Relaxed structures: Fm-3m YSb(100) on P63/mmc BaAgP(10-10)

2 cells of YSb(100) on 1 of BaAgP(10-10), with [011] along [1-210]; the film is strained by +2.4% and +1.2% in the plane and −0.3% along its normal. The learned potential PET-MAD placed the film on the substrate, for up to three pairs of terminations. DFT then relaxed up to 6 Å on each side of the interface, with the rest of the substrate held and the rest of the film rigid, and the same atoms of each slab alone.

The strained slab of Fm-3m YSb(100) alone (8 Sb and 8 Y atoms), relaxed in r2SCAN+rVV10:
16
Lattice="4.4837 0 0 0 8.8647 0 0 0 23.04" pbc="T T F"
Sb 0 0.008 6.795
Sb 0 4.44 6.795
Y 2.242 2.224 7.022
Y 2.242 6.656 7.022
Y 0.003 0.006 9.933
Y 0.003 4.438 9.933
Sb 2.245 2.222 10.02
Sb 2.245 6.654 10.02
Sb 0.006 0.001 13.024
Sb 0.006 4.434 13.024
Y 2.251 2.218 13.097
Y 2.251 6.651 13.097
Y 0.001 0.003 16.003
Y 0.001 4.436 16.003
Sb 2.244 2.218 16.233
Sb 2.244 6.651 16.233
